Relaxed structures from a DFT study of the etch step (*N)2(*NH)Si(NH2) + HF(g) → (*N)2(*NH)SiF + NH3(g) (HF replacing NH2, with a neighbouring group of the surface as the proton's relay) on β-Si3N4(0001) with 6.0 NH2 and 6.0 NH per nm²

They can include metastable forms and reference structures, such as a clean host or a free molecule. Learned potentials proposed many of the starting structures, and made any amorphous part.

A slab (FH46N69Si45), relaxed in r2SCAN+rVV10 with the first 60 atoms held:
161
Lattice="13.1581 0 0 -6.5791 11.3953 0 0 0 25" pbc="T T F"
H 10.907 0.976 6
H 6.859 1.361 6
H 1.971 1.461 6
H 4.328 4.775 6
H 0.28 5.159 6
H 8.55 5.26 6
H -2.251 8.573 6
H 6.859 8.958 6
H 1.971 9.058 6
H 4.546 1.866 6.36
H -0.657 2.727 6.36
H 9.269 3.005 6.359
H -2.033 5.664 6.36
H 5.922 6.525 6.36
H 2.689 6.803 6.359
H 4.546 9.463 6.36
H -0.657 10.323 6.36
H -3.89 10.602 6.359
N 8.772 0 7.197
Si 10.487 0.212 7.197
Si 7.731 1.379 7.197
Si 1.52 2.207 7.197
N -0.203 2.392 7.197
N 4.609 2.426 7.197
N 8.752 2.779 7.197
N 2.193 3.798 7.197
Si 3.908 4.011 7.197
Si 1.152 5.177 7.197
Si 8.099 6.006 7.197
N -1.97 6.225 7.197
N 6.376 6.191 7.197
N 2.173 6.577 7.197
N -4.386 7.597 7.197
Si -2.672 7.809 7.197
Si 7.731 8.975 7.197
Si 1.52 9.804 7.197
N -0.203 9.989 7.197
N 4.609 10.023 7.197
N -4.406 10.375 7.197
N 4.386 0 8.649
N 10.985 1.02 8.649
N 1.97 1.372 8.649
N 6.783 1.406 8.649
Si 5.059 1.591 8.649
Si -1.152 2.42 8.649
Si 9.251 3.586 8.649
N -2.193 3.799 8.649
N 4.406 4.818 8.649
N 0.203 5.205 8.649
N 8.549 5.171 8.649
Si -1.52 5.389 8.649
Si 5.427 6.218 8.649
Si 2.672 7.384 8.649
N 4.386 7.597 8.649
N -2.173 8.617 8.649
N 1.97 8.969 8.649
N 6.782 9.003 8.649
Si 5.059 9.188 8.649
Si -1.152 10.017 8.649
Si -3.908 11.183 8.649
Si 10.49 0.199 10.101
Si 7.737 1.389 10.102
Si 1.513 2.209 10.1
N -0.217 2.394 10.099
N 4.619 2.413 10.095
N 8.758 2.792 10.095
N 2.195 3.8 10.115
Si 3.916 3.999 10.101
Si 1.162 5.186 10.093
Si 8.084 6.008 10.101
N -1.964 6.212 10.094
N 6.36 6.192 10.096
N 2.178 6.593 10.098
N -4.386 7.598 10.129
Si -2.666 7.799 10.102
Si 7.738 8.987 10.103
Si 1.505 9.803 10.103
N -0.219 9.987 10.095
N 4.618 10.01 10.096
N -4.398 10.388 10.096
N 2.191 11.393 10.128
N 0.21 5.208 11.542
N 10.975 1.007 11.556
N 1.967 1.382 11.55
N 6.796 1.419 11.556
Si 5.075 1.589 11.559
Si -1.169 2.407 11.551
Si 9.242 3.604 11.554
N 4.41 4.801 11.552
N 8.533 5.178 11.555
Si -1.509 5.387 11.554
Si 5.415 6.202 11.559
Si 2.663 7.399 11.563
N -2.167 8.6 11.557
N 1.952 8.975 11.56
N 6.795 9.013 11.557
Si 5.076 9.18 11.556
Si -1.162 10.006 11.558
Si -3.912 11.2 11.558
N 4.387 0 11.653
N 10.961 3.799 11.653
N 4.382 7.594 11.656
N -0.152 2.388 12.924
N 4.58 2.459 12.943
N 8.746 2.729 12.938
N 6.421 6.204 12.941
N -2.011 6.251 12.94
N -0.155 10.015 12.941
N 4.57 10.051 12.938
N -4.418 10.334 12.943
Si 10.473 0.22 13.014
Si 7.718 1.366 13.022
Si 1.545 2.201 13.02
Si 3.901 4.027 13.022
Si 1.159 5.144 12.983
Si 8.115 6.009 13.019
N 2.154 6.53 12.953
Si -2.679 7.827 13.022
Si 7.723 8.962 13.023
Si 1.539 9.807 13.025
N 2.194 3.789 13.11
N 8.771 0.007 13.184
N -4.384 7.598 13.181
H 4.175 1.833 13.638
H 9.477 2.742 13.644
H -2.44 5.629 13.624
H 2.927 6.448 13.616
H 6.068 6.858 13.639
H 4.15 9.421 13.622
H -3.673 10.307 13.637
H -0.498 10.692 13.623
H -0.674 2.539 13.776
N 6.727 1.293 14.433
N 4.27 4.928 14.435
N 8.683 5.178 14.43
N -2.241 8.726 14.429
N 6.726 8.878 14.431
N 2.118 8.989 14.429
N 10.951 1.08 14.456
N 2.083 1.439 14.463
N 0.267 5.201 14.504
H 6.06 2.034 14.591
H 8.313 4.251 14.588
H -0.47 4.506 14.568
H -0.197 6.097 14.624
H 1.86 8.025 14.576
H -1.266 8.945 14.569
H 6.046 9.608 14.579
H 1.795 0.498 14.682
H 5.23 5.122 14.673
H 11.908 0.938 14.754
H 10.338 0.88 15.236
H 3.696 4.71 15.243
H 7.201 1.029 15.284
H 2.11 2.046 15.273
H 8.625 5.734 15.274
H -2.682 8.422 15.285
H 7.212 8.643 15.285
H 2.089 9.521 15.287
H 1.252 4.734 15.592
F 1.89 4.335 16.254

A slab (FH46N69Si45), relaxed in r2SCAN+rVV10 with the first 60 atoms held:
161
Lattice="13.1581 0 0 -6.5791 11.3953 0 0 0 25" pbc="T T F"
H 10.907 0.976 6
H 6.859 1.361 6
H 1.971 1.461 6
H 4.328 4.775 6
H 0.28 5.159 6
H 8.55 5.26 6
H -2.251 8.573 6
H 6.859 8.958 6
H 1.971 9.058 6
H 4.546 1.866 6.36
H -0.657 2.727 6.36
H 9.269 3.005 6.359
H -2.033 5.664 6.36
H 5.922 6.525 6.36
H 2.689 6.803 6.359
H 4.546 9.463 6.36
H -0.657 10.323 6.36
H -3.89 10.602 6.359
N 8.772 0 7.197
Si 10.487 0.212 7.197
Si 7.731 1.379 7.197
Si 1.52 2.207 7.197
N -0.203 2.392 7.197
N 4.609 2.426 7.197
N 8.752 2.779 7.197
N 2.193 3.798 7.197
Si 3.908 4.011 7.197
Si 1.152 5.177 7.197
Si 8.099 6.006 7.197
N -1.97 6.225 7.197
N 6.376 6.191 7.197
N 2.173 6.577 7.197
N -4.386 7.597 7.197
Si -2.672 7.809 7.197
Si 7.731 8.975 7.197
Si 1.52 9.804 7.197
N -0.203 9.989 7.197
N 4.609 10.023 7.197
N -4.406 10.375 7.197
N 4.386 0 8.649
N 10.985 1.02 8.649
N 1.97 1.372 8.649
N 6.783 1.406 8.649
Si 5.059 1.591 8.649
Si -1.152 2.42 8.649
Si 9.251 3.586 8.649
N -2.193 3.799 8.649
N 4.406 4.818 8.649
N 0.203 5.205 8.649
N 8.549 5.171 8.649
Si -1.52 5.389 8.649
Si 5.427 6.218 8.649
Si 2.672 7.384 8.649
N 4.386 7.597 8.649
N -2.173 8.617 8.649
N 1.97 8.969 8.649
N 6.782 9.003 8.649
Si 5.059 9.188 8.649
Si -1.152 10.017 8.649
Si -3.908 11.183 8.649
Si 10.491 0.201 10.103
Si 7.737 1.389 10.101
Si 1.509 2.208 10.103
N -0.217 2.395 10.096
N 4.617 2.412 10.095
N 8.756 2.792 10.093
N 2.193 3.801 10.131
Si 3.916 3.998 10.103
Si 1.159 5.189 10.1
Si 8.085 6.007 10.101
N -1.962 6.21 10.095
N 6.361 6.191 10.094
N 2.18 6.591 10.095
N -4.384 7.597 10.13
Si -2.663 7.797 10.102
Si 7.74 8.987 10.101
Si 1.506 9.804 10.101
N -0.219 9.985 10.095
N 4.619 10.011 10.094
N -4.396 10.389 10.094
N 2.191 11.394 10.128
N 10.981 1.005 11.556
N 1.964 1.381 11.555
N 6.794 1.419 11.555
Si 5.074 1.583 11.557
Si -1.168 2.406 11.553
Si 9.239 3.601 11.554
N 10.958 3.797 11.643
N 4.415 4.799 11.558
N 0.211 5.224 11.562
N 8.528 5.176 11.556
Si -1.513 5.38 11.554
Si 5.417 6.207 11.556
Si 2.676 7.406 11.552
N 4.392 7.601 11.645
N -2.159 8.59 11.56
N 1.954 8.973 11.555
N 6.8 9.015 11.556
Si 5.081 9.189 11.556
Si -1.159 10.001 11.559
Si -3.909 11.199 11.555
N -2.19 11.39 11.647
N -0.153 2.414 12.917
N 4.562 2.445 12.942
N 8.746 2.729 12.938
N 6.417 6.218 12.942
N 2.199 6.52 12.935
N -0.151 10.014 12.939
N 4.575 10.057 12.937
N -4.398 10.319 12.935
Si 10.484 0.231 13.028
Si 7.722 1.362 13.018
Si 1.536 2.2 13.026
Si 3.904 4.018 13.02
Si 1.173 5.157 12.994
Si 8.11 6.006 13.02
N -2.027 6.231 12.952
Si -2.682 7.82 13.023
Si 7.727 8.96 13.02
Si 1.546 9.811 13.018
N 8.776 0.004 13.176
N 2.196 3.795 13.171
N -4.385 7.593 13.181
H 4.142 1.819 13.629
H 9.508 2.684 13.615
H -2.526 5.603 13.587
H 2.973 6.452 13.597
H 6.08 6.9 13.622
H 4.175 9.427 13.63
H -3.646 10.283 13.623
H -0.488 10.697 13.618
H -0.591 2.785 13.751
H -0.6 5.867 14.321
N 10.886 1.119 14.445
N 6.723 1.283 14.425
N 2.079 1.381 14.443
N 4.329 4.922 14.432
N 8.684 5.175 14.421
N -2.234 8.718 14.426
N 6.728 8.89 14.428
N 2.119 8.981 14.42
H 1.771 0.421 14.528
N 0.215 5.27 14.485
H 1.836 8.022 14.549
H 6.049 2.021 14.569
H 8.381 4.223 14.563
H 5.307 5.133 14.567
H -1.258 8.946 14.553
H 6.077 9.647 14.574
H 11.827 1.328 14.74
H 10.295 0.949 15.245
H -0.112 4.059 15.208
H 0.791 5.73 15.186
H 7.208 1.051 15.28
H 1.819 1.898 15.277
H 3.91 4.565 15.281
H 8.653 5.709 15.278
H -2.664 8.413 15.287
H 7.225 8.667 15.28
H 2.079 9.507 15.28
F -0.275 3.186 15.735

A slab (FH46N69Si45), relaxed in r2SCAN+rVV10 with the first 60 atoms held:
161
Lattice="13.1581 0 0 -6.5791 11.3953 0 0 0 25" pbc="T T F"
H 10.907 0.976 6
H 6.859 1.361 6
H 1.971 1.461 6
H 4.328 4.775 6
H 0.28 5.159 6
H 8.55 5.26 6
H -2.251 8.573 6
H 6.859 8.958 6
H 1.971 9.058 6
H 4.546 1.866 6.36
H -0.657 2.727 6.36
H 9.269 3.005 6.359
H -2.033 5.664 6.36
H 5.922 6.525 6.36
H 2.689 6.803 6.359
H 4.546 9.463 6.36
H -0.657 10.323 6.36
H -3.89 10.602 6.359
N 8.772 0 7.197
Si 10.487 0.212 7.197
Si 7.731 1.379 7.197
Si 1.52 2.207 7.197
N -0.203 2.392 7.197
N 4.609 2.426 7.197
N 8.752 2.779 7.197
N 2.193 3.798 7.197
Si 3.908 4.011 7.197
Si 1.152 5.177 7.197
Si 8.099 6.006 7.197
N -1.97 6.225 7.197
N 6.376 6.191 7.197
N 2.173 6.577 7.197
N -4.386 7.597 7.197
Si -2.672 7.809 7.197
Si 7.731 8.975 7.197
Si 1.52 9.804 7.197
N -0.203 9.989 7.197
N 4.609 10.023 7.197
N -4.406 10.375 7.197
N 4.386 0 8.649
N 10.985 1.02 8.649
N 1.97 1.372 8.649
N 6.783 1.406 8.649
Si 5.059 1.591 8.649
Si -1.152 2.42 8.649
Si 9.251 3.586 8.649
N -2.193 3.799 8.649
N 4.406 4.818 8.649
N 0.203 5.205 8.649
N 8.549 5.171 8.649
Si -1.52 5.389 8.649
Si 5.427 6.218 8.649
Si 2.672 7.384 8.649
N 4.386 7.597 8.649
N -2.173 8.617 8.649
N 1.97 8.969 8.649
N 6.782 9.003 8.649
Si 5.059 9.188 8.649
Si -1.152 10.017 8.649
Si -3.908 11.183 8.649
N 8.773 -0.001 10.124
Si 10.492 0.2 10.103
Si 7.741 1.388 10.099
Si 1.507 2.21 10.095
N -0.219 2.388 10.095
N 4.615 2.415 10.096
N 8.758 2.793 10.095
N 2.191 3.799 10.125
Si 3.91 4.003 10.102
Si 1.157 5.19 10.107
Si 8.083 6.007 10.102
N -1.959 6.21 10.097
N 6.358 6.191 10.096
N 2.18 6.592 10.094
N -4.386 7.597 10.13
Si -2.665 7.794 10.101
Si 7.738 8.987 10.102
Si 1.508 9.805 10.101
N -0.218 9.987 10.094
N 4.619 10.011 10.095
N -4.397 10.389 10.095
N 1.964 1.378 11.548
Si 5.081 1.585 11.548
N 10.979 1.005 11.557
N 6.798 1.407 11.552
Si -1.17 2.405 11.552
Si 9.245 3.605 11.555
N 4.399 4.807 11.555
N 0.221 5.213 11.563
N 8.531 5.178 11.556
Si -1.496 5.384 11.562
Si 5.412 6.207 11.559
Si 2.666 7.401 11.556
N -2.171 8.6 11.555
N 1.956 8.977 11.554
N 6.796 9.022 11.558
Si 5.075 9.188 11.559
Si -1.16 10.001 11.554
Si -3.906 11.197 11.554
N -2.194 3.798 11.652
N 4.386 7.601 11.652
N -2.188 11.394 11.652
N -0.157 2.388 12.926
N 4.586 2.474 12.921
N 8.744 2.732 12.937
N 6.419 6.211 12.942
N -2.015 6.252 12.94
N 2.158 6.532 12.931
N -0.155 10.01 12.936
N 4.57 10.059 12.942
N -4.395 10.326 12.947
Si 10.48 0.235 13.032
Si 7.729 1.361 13.012
Si 1.535 2.231 12.989
Si 3.898 4.037 13.027
Si 8.115 6.009 13.021
Si -2.681 7.82 13.017
Si 7.722 8.962 13.022
Si 1.542 9.801 13.021
Si 1.138 5.166 13.05
N 2.197 3.798 13.167
N -4.387 7.6 13.179
N 2.191 11.393 13.18
H 9.504 2.68 13.615
H -2.433 5.621 13.623
H 6.074 6.88 13.629
H 4.171 9.426 13.633
H -3.612 10.224 13.595
H -0.523 10.648 13.638
H 4.589 1.89 13.745
H -0.551 2.936 13.684
H 2.876 6.546 13.652
H 1.715 0.38 14.391
N 10.87 1.137 14.445
N 6.739 1.335 14.446
N 8.687 5.185 14.427
N -2.247 8.733 14.424
N 6.726 8.897 14.431
N 2.092 8.975 14.433
N 1.859 1.383 14.501
N 4.33 4.888 14.452
N 0.25 5.169 14.502
H 8.398 4.229 14.569
H 5.284 5.139 14.649
H -0.544 5.773 14.629
H 1.743 8.044 14.613
H -1.26 8.887 14.576
H 6.068 9.649 14.577
H 11.81 1.364 14.735
H 6.322 2.219 14.708
H 2.781 1.524 14.895
H 7.232 0.953 15.244
H 0.283 4.399 15.156
H 10.301 0.922 15.252
H 3.764 4.753 15.275
H 8.649 5.719 15.283
H -2.692 8.405 15.271
H 7.222 8.675 15.283
H 2.108 9.531 15.276
H 0.869 1.965 15.426
F 0.137 2.424 15.973

A slab (FH43N68Si45), relaxed in r2SCAN+rVV10 with the first 60 atoms held:
157
Lattice="13.1581 0 0 -6.5791 11.3953 0 0 0 25" pbc="T T F"
H 10.907 0.976 6
H 6.859 1.361 6
H 1.971 1.461 6
H 4.328 4.775 6
H 0.28 5.159 6
H 8.55 5.26 6
H -2.251 8.573 6
H 6.859 8.958 6
H 1.971 9.058 6
H 4.546 1.866 6.36
H -0.657 2.727 6.36
H 9.269 3.005 6.359
H -2.033 5.664 6.36
H 5.922 6.525 6.36
H 2.689 6.803 6.359
H 4.546 9.463 6.36
H -0.657 10.323 6.36
H -3.89 10.602 6.359
N 8.772 0 7.197
Si 10.487 0.212 7.197
Si 7.731 1.379 7.197
Si 1.52 2.207 7.197
N -0.203 2.392 7.197
N 4.609 2.426 7.197
N 8.752 2.779 7.197
N 2.193 3.798 7.197
Si 3.908 4.011 7.197
Si 1.152 5.177 7.197
Si 8.099 6.006 7.197
N -1.97 6.225 7.197
N 6.376 6.191 7.197
N 2.173 6.577 7.197
N -4.386 7.597 7.197
Si -2.672 7.809 7.197
Si 7.731 8.975 7.197
Si 1.52 9.804 7.197
N -0.203 9.989 7.197
N 4.609 10.023 7.197
N -4.406 10.375 7.197
N 4.386 0 8.649
N 10.985 1.02 8.649
N 1.97 1.372 8.649
N 6.783 1.406 8.649
Si 5.059 1.591 8.649
Si -1.152 2.42 8.649
Si 9.251 3.586 8.649
N -2.193 3.799 8.649
N 4.406 4.818 8.649
N 0.203 5.205 8.649
N 8.549 5.171 8.649
Si -1.52 5.389 8.649
Si 5.427 6.218 8.649
Si 2.672 7.384 8.649
N 4.386 7.597 8.649
N -2.173 8.617 8.649
N 1.97 8.969 8.649
N 6.782 9.003 8.649
Si 5.059 9.188 8.649
Si -1.152 10.017 8.649
Si -3.908 11.183 8.649
N 8.772 0.001 10.132
Si 10.494 0.199 10.103
Si 7.739 1.391 10.102
Si 1.508 2.215 10.089
N -0.218 2.391 10.098
N 4.618 2.414 10.096
N 8.762 2.793 10.096
N 2.193 3.803 10.124
Si 3.914 4 10.101
Si 1.158 5.193 10.101
Si 8.085 6.005 10.102
N -1.962 6.211 10.095
N 6.36 6.186 10.096
N 2.18 6.593 10.096
N -4.386 7.595 10.125
Si -2.666 7.797 10.102
Si 7.737 8.984 10.102
Si 1.505 9.806 10.102
N -0.22 9.99 10.096
N 4.617 10.01 10.095
N -4.401 10.389 10.095
N 1.97 1.388 11.536
N 10.989 1.001 11.559
N 6.794 1.419 11.557
Si 5.075 1.584 11.554
Si -1.161 2.402 11.563
Si 9.249 3.603 11.559
N 4.409 4.799 11.558
N 0.215 5.217 11.556
N 8.535 5.176 11.557
Si -1.505 5.389 11.559
Si 5.417 6.205 11.559
Si 2.667 7.403 11.557
N 4.386 7.595 11.65
N -2.173 8.602 11.555
N 1.953 8.975 11.556
N 6.794 9.004 11.552
Si 5.077 9.182 11.556
Si -1.166 10.004 11.557
Si -3.915 11.196 11.556
N 4.384 0 11.652
N -2.187 3.796 11.659
N 4.557 2.454 12.935
N 8.752 2.726 12.939
N 6.421 6.21 12.942
N -2.015 6.262 12.936
N 2.169 6.529 12.94
N -0.158 10.011 12.937
N 4.564 10.049 12.935
N -4.442 10.343 12.93
Si 10.476 0.224 13.023
Si 7.724 1.363 13.019
Si 1.541 2.231 12.967
N -0.148 2.397 12.953
Si 3.896 4.029 13.023
Si 1.139 5.169 13.02
Si 8.119 6.011 13.02
Si -2.686 7.836 13.024
Si 7.717 8.968 13.022
Si 1.536 9.804 13.021
N 8.77 -0.001 13.184
N 2.19 3.803 13.168
N -4.39 7.603 13.18
H 9.505 2.685 13.624
H -0.482 3.085 13.629
H -2.421 5.631 13.626
H 2.919 6.494 13.629
H 6.084 6.892 13.621
H 4.175 9.416 13.631
H -0.517 10.657 13.637
H 4.286 1.825 13.681
H -3.805 10.448 13.714
F 2.027 1.409 14.259
N 10.912 1.123 14.432
N 6.729 1.308 14.436
N 4.327 4.917 14.437
N 0.144 5.078 14.426
N 8.685 5.184 14.428
N -2.242 8.718 14.439
N 6.719 8.881 14.432
N 2.095 8.977 14.432
H 11.894 1.297 14.591
H 6.141 2.109 14.616
H 8.372 4.236 14.576
H 5.302 5.135 14.582
H -0.517 5.821 14.594
H 1.773 8.032 14.581
H -1.262 8.886 14.61
H 6.098 9.66 14.597
H 10.453 0.816 15.278
H 7.231 1.04 15.271
H 3.879 4.603 15.287
H 0.626 4.803 15.27
H 8.647 5.727 15.279
H -2.724 8.439 15.282
H 7.232 8.65 15.272
H 2.056 9.52 15.283

A slab (FH43N68Si45), relaxed in r2SCAN+rVV10 with the first 60 atoms held:
157
Lattice="13.1581 0 0 -6.5791 11.3953 0 0 0 25" pbc="T T F"
H 10.907 0.976 6
H 6.859 1.361 6
H 1.971 1.461 6
H 4.328 4.775 6
H 0.28 5.159 6
H 8.55 5.26 6
H -2.251 8.573 6
H 6.859 8.958 6
H 1.971 9.058 6
H 4.546 1.866 6.36
H -0.657 2.727 6.36
H 9.268 3.005 6.359
H -2.033 5.664 6.36
H 5.922 6.525 6.36
H 2.69 6.803 6.359
H 4.546 9.463 6.36
H -0.657 10.323 6.36
H -3.89 10.602 6.359
N 8.772 0 7.197
Si 10.487 0.212 7.197
Si 7.731 1.378 7.197
Si 1.52 2.207 7.197
N -0.203 2.392 7.197
N 4.609 2.426 7.197
N 8.752 2.779 7.197
N 2.193 3.798 7.197
Si 3.908 4.011 7.197
Si 1.152 5.177 7.197
Si 8.099 6.006 7.197
N -1.97 6.225 7.197
N 6.376 6.19 7.197
N 2.173 6.577 7.197
N -4.386 7.597 7.197
Si -2.672 7.809 7.197
Si 7.731 8.975 7.197
Si 1.52 9.804 7.197
N -0.203 9.989 7.197
N 4.609 10.023 7.197
N -4.406 10.375 7.197
N 4.386 0 8.649
N 10.985 1.02 8.649
N 1.97 1.372 8.649
N 6.782 1.406 8.649
Si 5.059 1.591 8.649
Si -1.152 2.42 8.649
Si 9.251 3.586 8.649
N -2.193 3.798 8.649
N 4.406 4.818 8.649
N 0.203 5.205 8.649
N 8.549 5.171 8.649
Si -1.52 5.39 8.649
Si 5.427 6.218 8.649
Si 2.672 7.384 8.649
N 4.386 7.597 8.649
N -2.173 8.617 8.649
N 1.97 8.969 8.649
N 6.782 9.003 8.649
Si 5.059 9.188 8.649
Si -1.152 10.017 8.649
Si -3.908 11.183 8.649
N 8.772 0.001 10.132
Si 10.493 0.2 10.103
Si 7.739 1.391 10.102
Si 1.508 2.215 10.089
N -0.218 2.391 10.098
N 4.617 2.414 10.097
N 8.762 2.793 10.096
N 2.193 3.804 10.124
Si 3.914 4.001 10.102
Si 1.158 5.193 10.101
Si 8.085 6.006 10.103
N -1.962 6.211 10.095
N 6.359 6.186 10.096
N 2.18 6.593 10.096
N -4.386 7.595 10.128
Si -2.666 7.797 10.103
Si 7.737 8.983 10.102
Si 1.505 9.806 10.103
N -0.22 9.99 10.096
N 4.617 10.01 10.095
N -4.402 10.389 10.095
N 1.971 1.389 11.536
N 10.99 1.001 11.559
N 6.794 1.419 11.557
Si 5.074 1.583 11.555
Si -1.161 2.402 11.563
Si 9.249 3.603 11.559
N 4.409 4.799 11.559
N 0.215 5.217 11.556
N 8.535 5.176 11.557
Si -1.505 5.389 11.56
Si 5.417 6.206 11.559
Si 2.666 7.403 11.558
N 4.385 7.595 11.65
N -2.174 8.603 11.555
N 1.952 8.975 11.557
N 6.793 9.003 11.552
Si 5.076 9.182 11.556
Si -1.167 10.004 11.558
Si -3.916 11.196 11.556
N 4.383 0 11.652
N -2.187 3.796 11.659
N 4.557 2.454 12.936
N 8.752 2.726 12.939
N 6.421 6.212 12.942
N -2.017 6.261 12.936
N 2.168 6.529 12.94
N -0.158 10.011 12.937
N 4.564 10.049 12.936
N -4.444 10.345 12.93
Si 10.476 0.223 13.023
Si 7.724 1.363 13.019
Si 1.541 2.231 12.967
N -0.148 2.398 12.953
Si 3.896 4.029 13.023
Si 1.14 5.169 13.02
Si 8.119 6.012 13.02
Si -2.686 7.836 13.025
Si 7.716 8.968 13.022
Si 1.536 9.805 13.022
N 8.77 -0.001 13.184
N 2.191 3.803 13.168
N -4.391 7.604 13.18
H 9.506 2.684 13.623
H -0.48 3.088 13.628
H -2.423 5.63 13.625
H 2.919 6.492 13.629
H 6.085 6.897 13.62
H 4.171 9.415 13.63
H -0.518 10.656 13.637
H 4.288 1.825 13.683
H -3.815 10.459 13.718
F 2.028 1.408 14.258
N 10.913 1.124 14.431
N 6.729 1.309 14.436
N 4.328 4.918 14.436
N 0.143 5.077 14.425
N 8.684 5.182 14.427
N -2.239 8.718 14.439
N 6.718 8.882 14.432
N 2.094 8.977 14.432
H 11.894 1.304 14.586
H 6.142 2.111 14.617
H 8.371 4.233 14.568
H 5.302 5.143 14.575
H -0.522 5.819 14.588
H 1.775 8.031 14.582
H -1.257 8.88 14.604
H 6.092 9.659 14.588
H 10.458 0.817 15.28
H 7.23 1.039 15.271
H 3.885 4.605 15.288
H 0.621 4.804 15.272
H 8.629 5.721 15.28
H -2.713 8.428 15.282
H 7.232 8.664 15.274
H 2.06 9.521 15.283

A slab (FH43N68Si45), relaxed in r2SCAN+rVV10 with the first 60 atoms held:
157
Lattice="13.1581 0 0 -6.5791 11.3953 0 0 0 25" pbc="T T F"
H 10.907 0.976 6
H 6.859 1.361 6
H 1.971 1.461 6
H 4.328 4.775 6
H 0.28 5.159 6
H 8.55 5.26 6
H -2.251 8.573 6
H 6.859 8.958 6
H 1.971 9.058 6
H 4.546 1.866 6.36
H -0.657 2.727 6.36
H 9.269 3.005 6.359
H -2.033 5.664 6.36
H 5.922 6.525 6.36
H 2.689 6.803 6.359
H 4.546 9.463 6.36
H -0.657 10.323 6.36
H -3.89 10.602 6.359
N 8.772 0 7.197
Si 10.487 0.212 7.197
Si 7.731 1.379 7.197
Si 1.52 2.207 7.197
N -0.203 2.392 7.197
N 4.609 2.426 7.197
N 8.752 2.779 7.197
N 2.193 3.798 7.197
Si 3.908 4.011 7.197
Si 1.152 5.177 7.197
Si 8.099 6.006 7.197
N -1.97 6.225 7.197
N 6.376 6.191 7.197
N 2.173 6.577 7.197
N -4.386 7.597 7.197
Si -2.672 7.809 7.197
Si 7.731 8.975 7.197
Si 1.52 9.804 7.197
N -0.203 9.989 7.197
N 4.609 10.023 7.197
N -4.406 10.375 7.197
N 4.386 0 8.649
N 10.985 1.02 8.649
N 1.97 1.372 8.649
N 6.783 1.406 8.649
Si 5.059 1.591 8.649
Si -1.152 2.42 8.649
Si 9.251 3.586 8.649
N -2.193 3.799 8.649
N 4.406 4.818 8.649
N 0.203 5.205 8.649
N 8.549 5.171 8.649
Si -1.52 5.389 8.649
Si 5.427 6.218 8.649
Si 2.672 7.384 8.649
N 4.386 7.597 8.649
N -2.173 8.617 8.649
N 1.97 8.969 8.649
N 6.782 9.003 8.649
Si 5.059 9.188 8.649
Si -1.152 10.017 8.649
Si -3.908 11.183 8.649
N 8.772 0.002 10.131
Si 10.493 0.2 10.103
Si 7.74 1.392 10.102
Si 1.509 2.217 10.088
N -0.217 2.39 10.098
N 4.618 2.416 10.096
N 8.763 2.793 10.097
N 2.194 3.805 10.124
Si 3.915 4.002 10.101
Si 1.158 5.194 10.101
Si 8.086 6.006 10.101
N -1.96 6.213 10.094
N 6.36 6.186 10.095
N 2.179 6.594 10.096
N -4.385 7.594 10.119
Si -2.666 7.799 10.104
Si 7.736 8.979 10.1
Si 1.504 9.806 10.102
N -0.221 9.99 10.097
N 4.617 10.01 10.094
N -4.401 10.387 10.101
N 1.978 1.397 11.537
N 6.79 8.988 11.546
N 10.991 1.002 11.559
N 6.796 1.42 11.557
Si 5.077 1.587 11.553
Si -1.162 2.405 11.562
Si 9.249 3.606 11.56
N 4.407 4.803 11.557
N 0.217 5.214 11.555
N 8.536 5.178 11.555
Si -1.504 5.39 11.557
Si 5.419 6.207 11.558
Si 2.666 7.404 11.557
N -2.182 8.607 11.557
N 1.952 8.977 11.556
Si 5.076 9.181 11.554
Si -1.169 10.002 11.559
Si -3.912 11.201 11.555
N 4.385 0.004 11.653
N -2.186 3.797 11.658
N 4.384 7.595 11.651
N 4.56 2.461 12.934
N 8.749 2.732 12.941
N 6.423 6.204 12.942
N -2.003 6.267 12.929
N 2.166 6.534 12.941
N -0.156 10.021 12.937
N 4.569 10.051 12.936
N -4.47 10.359 12.929
Si 10.479 0.225 13.023
Si 7.728 1.366 13.017
Si 1.542 2.246 12.959
N -0.147 2.401 12.953
Si 3.898 4.036 13.024
Si 1.136 5.177 13.023
Si 8.124 6.015 13.02
Si -2.686 7.83 13.039
Si 7.709 8.965 13.018
Si 1.539 9.808 13.02
N 8.773 0.002 13.183
N 2.191 3.811 13.173
N -4.394 7.612 13.156
H 9.497 2.7 13.632
H -0.48 3.093 13.626
H -2.377 5.641 13.64
H 2.914 6.502 13.633
H 6.08 6.876 13.627
H 4.175 9.417 13.63
H -0.501 10.686 13.626
H 4.308 1.836 13.69
H -4.177 10.776 13.801
F 2.03 1.408 14.252
N 10.915 1.125 14.432
N 6.729 1.308 14.436
N 4.33 4.921 14.439
N 0.143 5.084 14.43
N 8.698 5.205 14.427
N 6.733 8.894 14.438
N 2.096 8.981 14.431
N -2.177 8.519 14.528
H -1.224 8.856 14.547
H 11.895 1.311 14.587
H 6.159 2.122 14.621
H 8.384 4.269 14.626
H 5.305 5.134 14.587
H -0.507 5.835 14.614
H 1.765 8.039 14.582
H 6.093 9.653 14.617
H -2.785 9.197 14.961
H 10.46 0.819 15.28
H 7.238 1.041 15.267
H 3.875 4.617 15.288
H 0.626 4.797 15.27
H 8.784 5.771 15.258
H 7.22 8.607 15.275
H 2.047 9.526 15.28
